Relaxed structures: amorphous Al72Si28 oxynitride with 16% N

A learned potential made each cell by melting and quenching, and DFT then relaxed it at 0 K.

A cell of the glass, with its volume free (Al30N10O52Si11), relaxed in r2SCAN+rVV10:
103
Lattice="10.4772 0 0 0 10.4772 0 0 0 10.4772" pbc="T T T"
O 7.908 4.539 0.028
Al 8.785 3.03 0.138
O 3.94 10.405 0.273
O 4.796 4.785 0.408
Si 4.353 6.358 0.646
O 7.231 0.197 0.949
Al 5.423 0.798 0.913
O 5.778 7.072 1.025
O 3.088 2.36 1.392
O 1.259 0.413 1.49
O 0.898 4.902 1.46
O 10.374 8.431 1.462
O 9.164 6.13 1.641
Al 0.011 1.737 1.701
O 3.244 6.463 1.782
Al 3.055 0.298 1.868
O 9.022 2.953 1.874
Si 9.302 7.569 2.439
N 7.767 8.375 2.383
Si 7.948 10.117 2.41
O 4.812 0.378 2.509
Si 6.256 7.468 2.535
Al 0.606 9.593 2.606
N 9.512 0.352 2.698
Al 9.861 4.53 2.681
O 2.416 9.153 2.668
O 0.837 2.837 2.8
Al 2.17 5.558 2.834
Si 2.454 2.746 2.874
O 6.536 6.057 3.307
N 5.051 8.293 3.382
N 3.172 4.12 3.534
O 2.668 1.283 3.598
O 7.134 0.147 3.684
O 0.631 5.403 3.749
Si 3.389 8.281 3.688
N 10.116 7.983 3.905
N 8.63 4.524 4.129
Al 5.54 9.981 4.134
O 2.512 6.972 4.18
Al 9.267 1.267 4.358
Si 7.049 4.956 4.398
N 5.839 3.743 4.728
Si 4.155 4.004 4.901
Al 0.791 6.76 4.903
O 3.358 9.395 4.968
O 5.072 0.936 5.097
Al 3.338 0.936 5.172
O 10.454 2.541 5.202
O 10.057 0.027 5.391
Al 6.345 2.085 5.425
O 8.066 1.794 5.471
Al 9.706 4.173 5.544
Al 9.804 8.789 5.557
O 3.435 2.665 5.798
O 5.962 9.16 5.805
O 6.959 5.887 5.875
Al 6.81 7.661 6.125
O 0.94 8.239 6.122
O 0.063 5.651 6.212
O 2.06 0.493 6.325
Al 0.51 1.276 6.294
O 3.764 4.902 6.263
Al 2.376 9.187 6.449
O 8.493 8.192 6.576
O 8.657 3.894 7.039
Si 3.083 3.655 7.139
O 6.551 2.004 7.191
Al 8.318 2.164 7.354
O 1.505 3.749 7.403
Al 7.33 5.024 7.477
Al 5.468 9.341 7.615
O 9.972 1.466 7.695
Al 0.805 5.341 7.786
O 6.198 7.685 7.788
N 3.467 8.877 7.895
O 2.067 6.464 7.956
O 4.875 0.448 8.278
O 3.859 2.996 8.392
O 6.17 4.167 8.434
Al 7.913 7.983 8.384
Al 5.442 2.162 8.502
O 8.098 6.177 8.514
O 7.29 9.681 8.659
Si 2.732 7.621 8.821
O 1.945 0.84 8.971
Al 3.357 10.387 9.076
Al 0.36 1.296 9.253
O 8.1 1.953 9.353
O 0 5.22 9.457
O 1.585 8.408 9.681
Al 8.052 0.232 9.797
O 3.895 7.026 9.757
O 9.123 7.838 9.762
O 2.421 4.267 9.972
O 9.812 10.426 9.956
Al 8.924 6.033 10.122
Al 6.244 4.082 10.165
Al 0.025 8.805 10.232
N 5.493 2.36 10.385
N 0.13 2.691 10.413
Al 3.761 3.255 10.439
Si 0.935 4.216 10.474

A cell of the glass, with its volume free (Al27N9O49Si11), relaxed in r2SCAN+rVV10:
96
Lattice="10.3057 0 0 0 10.3057 0 0 0 10.3057" pbc="T T T"
Al 0.884 7.282 0.096
Al 3.992 7.39 0.209
O 4.534 5.667 0.283
N 1.112 5.445 0.431
O 8.181 2.148 0.523
O 5.425 8.499 0.542
O 5.896 3.755 0.778
O 7.942 9.834 1.059
O 3.155 3.434 1.268
Al 1.509 4.124 1.569
Al 6.866 8.386 1.601
Al 9.678 9.019 1.625
N 0.13 2.85 1.69
O 8.152 4.441 1.76
Al 5.413 5.215 1.805
O 3.391 7.196 1.883
O 0.86 7.883 1.874
O 8.564 7.6 1.958
Al 8.558 2.774 2.366
O 10.191 0.089 2.528
Al 8.083 6.004 2.587
N 6.316 6.592 2.664
O 4.644 1.092 2.808
O 7.246 1.682 2.824
Si 2.173 7.652 2.765
Al 3.544 2.836 2.916
Al 0.505 1.613 2.952
N 6.335 9.233 3.194
O 2.222 1.582 3.297
O 2.101 4.238 3.295
O 4.756 4.335 3.268
Si 6.19 0.612 3.351
Al 3.289 0.259 3.601
O 2.584 8.99 3.615
Si 6.032 7.741 3.947
O 1.878 6.737 4.079
N 9.545 2.563 4.231
O 8.461 5.254 4.235
Si 1.971 5.208 4.599
O 4.069 2.665 4.824
O 4.676 7.612 4.779
Si 9.487 4.12 4.948
Si 4.562 4.24 4.899
O 6.066 0.877 4.953
O 7.252 7.368 5.126
O 0.561 4.852 5.285
Al 3.276 8.472 5.324
O 8.9 9.976 5.292
O 3.514 0.018 5.364
Al 9.231 1.303 5.586
N 3.259 4.974 5.669
O 5.973 4.309 5.766
Al 7.386 5.586 5.813
Al 3.739 1.545 6.142
Al 8.049 8.709 6.075
O 8.641 4.243 6.375
Si 6.522 0.781 6.463
O 7.811 1.775 6.613
O 2.637 7.988 6.793
O 10.211 1.958 7.015
O 6.697 9.568 6.993
O 2.516 2.403 7.114
N 5.234 1.621 7.279
Al 2.885 4.352 7.395
O 6.967 6.067 7.447
O 9.027 8.082 7.365
Al 5.777 3.445 7.469
Al 8.706 3.03 7.742
O 1.616 10.284 7.794
Si 1.279 1.539 7.884
O 1.389 4.744 8.086
Al 2.673 8.914 8.219
N 4.484 4.361 8.347
O 7.098 3.264 8.566
Al 8.149 6.728 8.635
O 4.256 9.815 8.608
O 4.86 7.384 8.729
Al 9.135 9.104 8.813
Si 4.862 0.995 8.871
Al 5.585 5.823 8.865
O 8.84 0.541 9.052
O 9.864 6.461 9.074
Al 5.841 8.804 9.095
N 9.399 3.826 9.292
Si 0.337 5.012 9.284
O 7.555 8.313 9.288
O 1.13 1.952 9.411
O 6.281 0.461 9.565
O 4.083 1.997 9.744
O 2.435 7.962 9.721
O 7.156 5.734 9.828
Al 4.302 3.694 10.203
O 10.165 8.775 10.178
Si 7.754 0.678 10.263
Al 10.039 2.425 10.291
Al 7.566 4.026 10.264

A cell of the glass, with its volume free (Al28N10O49Si11), relaxed in r2SCAN+rVV10:
98
Lattice="10.4283 0 0 0 10.4283 0 0 0 10.4283" pbc="T T T"
Si 5.858 5.453 0.107
O 9.044 1.788 0.275
Al 8.258 3.538 0.491
O 9.759 4.602 0.491
Al 4.725 9.558 0.52
Al 3.379 1.188 0.55
N 4.545 6.276 0.698
O 9.696 7.561 0.662
O 7.269 5.097 0.945
Al 8.933 6.112 1.231
O 9.286 9.939 1.176
N 4.988 0.789 1.364
O 1.01 3.052 1.526
O 2.349 0.729 1.911
Si 9.07 1.162 1.93
O 3.968 8.862 2.025
Al 3.953 7.136 2.134
N 8.596 3.06 2.315
Al 10.203 4.033 2.331
Al 9.343 8.514 2.261
O 7.536 0.668 2.447
O 8.018 7.256 2.408
O 10.333 5.811 2.548
Si 6.004 1.181 2.654
Si 1.466 1.983 2.732
N 0.07 0.982 2.995
Al 3.586 10.335 3.004
O 0.598 8.285 3.063
O 2.511 6.476 3.219
N 6.021 2.768 3.303
O 2.867 2.523 3.414
Si 0.856 6.734 3.531
O 5.088 6.782 3.502
Al 6.883 6.626 3.607
Si 7.587 3.424 3.703
O 0.521 3.519 3.823
O 5.122 0.351 3.904
O 7.383 5.027 3.943
O 9.11 9.389 3.858
Al 4.358 3.066 4.058
Al 0.583 9.944 4.09
O 2.455 10.084 4.354
Al 3.754 6.247 4.548
O 7.236 7.83 4.925
O 4.141 4.632 4.953
O 0.281 6.49 5.013
Si 8.04 9.268 5.003
N 8.517 2.824 5.079
Si 10.235 3.118 5.24
O 7.221 0.188 5.297
O 4.563 2.327 5.649
Al 5.455 0.789 5.748
O 0.606 1.83 5.808
O 3.097 7.196 5.763
O 0.665 9.683 5.898
Al 2.438 10.112 6.2
Al 8.044 1.543 6.258
Al 4.431 3.853 6.526
N 0.343 4.161 6.462
Si 10.375 5.767 6.524
O 8.766 8.945 6.456
Al 7.795 7.456 6.656
O 4.284 10.276 6.65
N 8.718 5.984 7.03
O 6.54 1.583 7.11
Al 1.413 2.721 7.22
O 5.982 4.262 7.297
Si 2.543 7.189 7.262
Al 10.078 9.893 7.3
O 1.019 6.615 7.45
O 6.317 7.891 7.446
O 2.23 1.042 7.454
O 9.137 0.976 7.589
O 3.017 3.701 7.554
O 2.393 8.794 7.607
Al 7.544 4.96 7.983
Al 3.792 0.648 8.198
O 3.597 6.525 8.271
Al 6.221 2.782 8.402
O 4.666 2.069 8.723
Al 9.284 2.137 8.949
O 0.469 2.793 8.853
N 7.882 3.389 9.015
Si 6.706 7.923 9
O 8.193 8.545 9.042
O 0.267 9.561 8.975
Al 3.629 3.592 9.264
O 6.735 6.222 9.268
Al 2.024 9.12 9.346
O 5.279 4.098 9.836
N 3.429 10.208 9.782
O 2.349 4.831 9.932
Al 3.087 6.395 9.942
O 5.871 8.607 10.145
Al 9.467 8.971 10.113
O 2.657 2.503 10.209
Al 1.174 3.585 10.284
O 2.127 7.747 10.375

A cell of the glass, with its volume free (Al29N9O52Si11), relaxed in r2SCAN+rVV10:
101
Lattice="10.3621 0 0 0 10.3621 0 0 0 10.3621" pbc="T T T"
Si 4.034 5.116 0.235
Al 5.199 7.997 0.223
O 1.214 9.42 0.187
Al 0.92 4.982 0.362
Al 2.585 8.006 0.352
O 3.879 9.256 0.373
Si 1.069 0.68 0.47
O 2.58 4.338 0.566
Al 4.145 0.558 0.866
O 2.449 1.268 1.088
O 1.129 6.626 1.118
O 6.519 2.137 1.23
N 0.175 3.871 1.515
O 4.926 4.849 1.546
O 10.21 0.603 1.564
Al 7.14 6.506 1.585
Al 9.096 9.318 1.639
O 7.945 4.979 1.703
O 5.579 7.407 1.88
Al 1.853 3.471 2.178
Si 9.081 4.038 2.348
O 8.212 7.754 2.323
O 7.724 10.251 2.304
O 2.915 7.755 2.365
O 4.463 0.438 2.629
Al 7.207 1.535 2.686
O 3.454 2.929 2.743
Si 1.76 6.604 2.653
O 8.548 2.615 2.885
O 2.297 5.089 3.019
Al 4.144 4.519 3.086
Al 0.188 0.604 3.345
O 9.851 9.297 3.336
Al 3.055 1.304 3.364
Al 4.553 7.829 3.356
Al 7.511 8.919 3.482
O 1.841 10.302 3.529
O 1.279 2.292 3.634
O 9.388 4.814 3.822
O 5.867 8.896 3.852
O 4.359 6.171 4.029
N 0.944 7.109 4.026
Al 5.134 0.045 4.438
N 6.59 1.305 4.449
Al 1.974 8.741 4.378
O 5.079 3.995 4.566
O 6.801 6.005 4.699
O 9.773 1.462 4.843
Al 9.79 8.15 4.816
Al 0.308 5.575 4.853
N 3.676 8.705 4.931
O 3.836 1.301 4.987
Al 8.147 5.017 5.122
O 8.169 8.916 5.139
Si 0.708 2.491 5.21
Si 5.343 5.542 5.179
Al 8.119 1.676 5.477
Al 5.813 2.675 5.465
O 0.753 4.051 5.593
O 0.753 9.048 5.695
N 9.298 6.462 5.766
N 7.581 3.414 5.958
O 5.589 9.814 6.326
N 1.382 1.69 6.527
Si 4.15 8.986 6.537
Al 7.315 9.421 6.625
Al 3.294 1.59 6.724
O 5.074 5.532 6.726
Al 1.223 10.231 6.867
O 8.12 0.639 6.954
O 4.937 2.337 6.96
O 3.027 10.135 7.152
O 2.439 5.989 7.27
Si 8.713 6.715 7.347
O 4.385 7.907 7.667
Al 7.973 3.644 7.78
N 7.809 8.094 7.81
O 9.546 2.741 7.964
O 8.178 5.343 7.954
Al 4.108 6.212 8.059
O 10.151 7.078 8.132
O 10.351 9.953 8.106
Al 1.085 2.737 8.248
O 2.891 2.553 8.311
Si 1.26 6.282 8.267
Al 9.2 1.016 8.423
Al 4.674 2.852 8.635
O 6.7 2.99 8.899
O 0.831 4.842 8.965
O 4.517 4.539 9.129
O 1.674 7.596 9.18
Al 0.178 8.614 9.243
O 0.599 1.543 9.547
Si 7.538 8.231 9.485
O 8.022 0.933 9.709
O 5.014 1.435 9.821
O 6.332 9.201 9.894
Si 6.697 1.789 10.051
N 3.898 6.719 10.065
O 7.026 6.858 10.2
O 9.031 8.675 10.246

A cell of the glass, with its volume free (Al27N9O49Si11), relaxed in r2SCAN+rVV10:
96
Lattice="10.1648 0 0 0 10.1648 0 0 0 10.1648" pbc="T T T"
Al 1.041 0.845 0.023
O 5.469 1.81 0.085
Al 7.382 2.239 0.083
N 3.588 7.333 0.104
N 5.629 5.084 0.17
O 1.959 9.451 0.227
O 8.205 0.805 0.296
Si 7.921 7.628 0.345
O 2.102 4.938 0.459
N 6.242 7.646 0.593
O 2.821 1.783 0.712
Al 1.857 3.293 0.98
Si 2.377 6.421 1.008
N 4.462 9.839 1.063
O 7.41 3.601 1.233
Si 4.291 1.441 1.419
O 1.127 7.355 1.398
O 8.846 8.327 1.501
O 0.287 0.307 1.567
Al 8.7 0.058 1.738
Si 5.595 8.769 1.69
Al 5.854 4.268 1.827
Al 1.32 9.052 1.989
O 4.503 3.13 2.075
O 6.847 9.673 2.188
O 8.095 6.002 2.625
O 2.939 6.073 2.577
O 1.51 3.074 2.686
O 4.494 1.075 3.081
Al 9.396 7.42 3.061
O 5.477 5.511 3.173
N 5.005 8.065 3.187
O 2.58 9.531 3.171
Si 4.236 6.586 3.416
O 8.498 0.622 3.487
O 6.623 3.054 3.546
O 0.37 8.693 3.604
Al 8.963 4.876 3.661
O 0.2 5.95 3.655
Al 4.966 2.618 3.794
Al 7.308 9.507 3.872
O 9.428 3.192 3.997
Al 6.865 6.477 3.961
Al 4.254 9.692 3.965
Si 0.925 2.841 4.132
O 7.932 7.915 4.145
Al 7.945 2.137 4.188
Al 1.737 5.801 4.515
Al 1.52 9.777 4.612
O 5.959 10.048 4.786
O 1.029 1.403 4.92
O 3.45 6.435 4.861
O 7.822 5.19 4.955
O 1.54 4.059 5.066
O 4.229 2.958 5.297
O 3.33 9.851 5.477
O 5.846 6.427 5.687
O 7.374 1.704 5.755
O 1.252 6.229 6.179
O 0.919 9.454 6.308
Al 6.719 0.169 6.418
Si 7.001 5.392 6.384
Al 4.27 6.478 6.683
Si 4.617 3.545 6.757
O 8.129 9.312 6.849
Al 0.671 1.232 6.879
N 6.245 3.985 6.877
Al 1.65 4.429 6.928
Al 1.363 7.809 6.934
O 3.532 4.832 7.022
O 5.671 8.961 6.976
Al 3.952 9.306 7.023
O 9.315 2.164 7.123
O 3.112 7.767 7.193
Al 7.537 2.613 7.318
N 7.913 6.343 7.381
O 1.498 2.715 7.45
Al 6.962 7.911 7.625
O 6.399 1.179 7.945
O 4.225 2.509 7.944
O 0.31 4.812 8.133
Al 9.35 9.249 8.14
O 5.36 6.835 8.232
O 0.167 7.718 8.214
Al 9.412 6.19 8.339
O 0.332 0.375 8.557
Al 9.968 3.12 8.559
Si 4.938 1.299 8.73
N 3.913 10.102 8.657
N 8.083 3.366 8.94
O 8.016 8.505 9.125
Al 7.395 4.73 9.938
Si 5.137 6.596 9.864
O 8.55 6.154 10.024
Si 3.5 9.129 10.033
O 0.592 2.6 10.093
